Relaxed crystal structures

LaBiOSe2 (P4/nmm), relaxed in r2SCANh:
{"group": "P4/nmm", "origin": 2, "cell": {"a": 4.128, "c": 14.793}, "sites": [["La", "2c", 0.25, 0.25, 0.0819], ["Bi", "2c", 0.25, 0.25, 0.6346], ["Se", "2c", 0.25, 0.25, 0.3967], ["Se", "2c", 0.25, 0.25, 0.8118], ["O", "2a", 0.75, 0.25, 0]]}

La2Bi2Th3O12 (I4/mmm), relaxed in r2SCAN+rVV10:
{"group": "I4/mmm", "cell": {"a": 3.974, "c": 37.934}, "sites": [["Th", "2a", 0, 0, 0], ["Th", "4e", 0, 0, 0.4266], ["La", "4e", 0, 0, 0.1439], ["Bi", "4e", 0, 0, 0.2849], ["O", "8g", 0, 0.5, 0.0367], ["O", "8g", 0, 0.5, 0.11], ["O", "8g", 0, 0.5, 0.191]]}

Y2Bi2Th3O12 (I4/mmm), relaxed in r2SCAN+rVV10:
{"group": "I4/mmm", "cell": {"a": 3.912, "c": 37.33}, "sites": [["Th", "2a", 0, 0, 0], ["Th", "4e", 0, 0, 0.4246], ["Y", "4e", 0, 0, 0.1433], ["Bi", "4e", 0, 0, 0.2871], ["O", "8g", 0, 0.5, 0.0377], ["O", "8g", 0, 0.5, 0.1129], ["O", "8g", 0, 0.5, 0.1873]]}

BiTh2O5I (P4/nmm), relaxed in r2SCAN+rVV10:
{"group": "P4/nmm", "origin": 2, "cell": {"a": 3.962, "c": 20.487}, "sites": [["O", "2a", 0.75, 0.25, 0], ["Th", "2c", 0.25, 0.25, 0.0681], ["O", "4f", 0.75, 0.25, 0.1361], ["Th", "2c", 0.25, 0.25, 0.7958], ["O", "4f", 0.75, 0.25, 0.2719], ["Bi", "2c", 0.25, 0.25, 0.3323], ["I", "2c", 0.25, 0.25, 0.5765]]}

La2Bi2Th3O12 (I4/mmm), no spin, relaxed in r2SCAN+rVV10:
{"group": "I4/mmm", "cell": {"a": 3.974, "c": 37.934}, "sites": [["La", "4e", 0, 0, 0.1439], ["Bi", "4e", 0, 0, 0.2849], ["Th", "2a", 0, 0, 0], ["Th", "4e", 0, 0, 0.4266], ["O", "8g", 0, 0.5, 0.0367], ["O", "8g", 0, 0.5, 0.11], ["O", "8g", 0, 0.5, 0.191]]}
